Relaxed surfaces of PdSb2 (Pa-3)

Miller indices refer to the conventional cell with roughly a = 6.5 Å. A slab's termination, or an adsorbate's site, needn't be the most stable one. Unless it was free, the lattice is the bulk crystal's, which may come from another functional.

A (100) slab with O added as an adsorbate (1 O, 8 Pd and 16 Sb atoms), relaxed in r2SCAN with the first 12 atoms held:
25
Lattice="6.5251 0 0 0 6.5251 0 0 0 25.711" pbc="T T F"
Sb 2.289 2.049 6.155
Sb 0.974 5.311 6.155
Pd 0.011 3.047 7.025
Pd 3.252 6.309 7.025
Sb 5.709 0.607 7.465
Sb 4.079 3.87 7.465
Sb 2.383 1.139 9.191
Sb 0.879 4.402 9.191
Pd 6.495 0.237 10.012
Pd 3.293 3.499 10.012
Sb 5.728 2.697 10.748
Sb 4.06 5.959 10.748
Sb 0.792 5.977 12.443
Sb 2.488 2.751 12.472
Pd 3.234 0.257 13.222
Pd 0.027 3.518 13.197
Sb 5.625 1.158 14.021
Sb 4.162 4.455 14.059
Sb 2.31 0.864 15.675
Sb 0.831 3.97 15.723
Pd 3.318 3.222 16.229
Pd 6.478 6.405 16.191
Sb 5.588 2.123 17.096
O 3.065 6.52 17.274
Sb 4.518 5.214 17.443

A (100) slab with CO added as an adsorbate (1 C, 1 O, 8 Pd and 16 Sb atoms), relaxed in r2SCAN with the first 12 atoms held:
26
Lattice="6.5251 0 0 0 6.5251 0 0 0 25.711" pbc="T T F"
Sb 2.289 2.049 6.155
Sb 0.974 5.311 6.155
Pd 0.011 3.047 7.025
Pd 3.252 6.309 7.025
Sb 5.709 0.607 7.465
Sb 4.079 3.87 7.465
Sb 2.383 1.139 9.191
Sb 0.879 4.402 9.191
Pd 6.495 0.237 10.012
Pd 3.293 3.499 10.012
Sb 5.728 2.697 10.748
Sb 4.06 5.959 10.748
Sb 0.822 5.98 12.442
Sb 2.458 2.698 12.457
Pd 3.266 0.233 13.215
Pd 0.018 3.527 13.197
Sb 5.684 1.147 14
Sb 4.093 4.335 14.104
Sb 2.554 0.809 15.723
Sb 0.811 4.136 15.687
Pd 0.057 0.051 16.22
Pd 3.276 3.343 16.475
Sb 5.686 2.323 17.134
Sb 4.324 5.726 17.304
C 2.623 3.072 18.316
O 2.317 2.916 19.401

A (100) slab with CO added as an adsorbate (1 C, 1 O, 8 Pd and 16 Sb atoms), relaxed in r2SCAN with the first 12 atoms held:
26
Lattice="6.5251 0 0 0 6.5251 0 0 0 25.711" pbc="T T F"
Sb 2.289 2.049 6.155
Sb 0.974 5.311 6.155
Pd 0.011 3.047 7.025
Pd 3.252 6.309 7.025
Sb 5.709 0.607 7.465
Sb 4.079 3.87 7.465
Sb 2.383 1.139 9.191
Sb 0.879 4.402 9.191
Pd 6.495 0.237 10.012
Pd 3.293 3.499 10.012
Sb 5.728 2.697 10.748
Sb 4.06 5.959 10.748
Sb 2.463 2.702 12.466
Sb 0.794 5.963 12.464
Pd 3.229 0.235 13.196
Pd 0.029 3.498 13.201
Sb 5.636 1.138 14.023
Sb 4.147 4.404 14.028
Sb 2.433 0.6 15.738
Sb 0.816 3.864 15.748
Pd 3.264 3.033 16.195
Pd 6.507 6.3 16.188
Sb 5.545 2.039 17.048
Sb 4.225 5.304 17.043
C 2.421 1.545 19.376
O 2.164 2.42 20.04

A (100) slab (8 Pd and 16 Sb atoms), relaxed in r2SCAN with the first 12 atoms held:
24
Lattice="6.5251 0 0 0 6.5251 0 0 0 25.711" pbc="T T F"
Sb 2.289 2.049 6.155
Sb 0.974 5.311 6.155
Pd 0.011 3.047 7.025
Pd 3.252 6.309 7.025
Sb 5.709 0.607 7.465
Sb 4.079 3.87 7.465
Sb 2.383 1.139 9.191
Sb 0.879 4.402 9.191
Pd 6.495 0.237 10.012
Pd 3.293 3.499 10.012
Sb 5.728 2.697 10.748
Sb 4.06 5.959 10.748
Sb 2.465 2.695 12.464
Sb 0.797 5.958 12.465
Pd 3.231 0.23 13.2
Pd 0.031 3.492 13.198
Sb 5.638 1.133 14.025
Sb 4.149 4.396 14.024
Sb 2.44 0.587 15.748
Sb 0.825 3.851 15.745
Pd 3.276 3.022 16.187
Pd 6.513 6.284 16.189
Sb 5.555 2.026 17.045
Sb 4.235 5.287 17.05
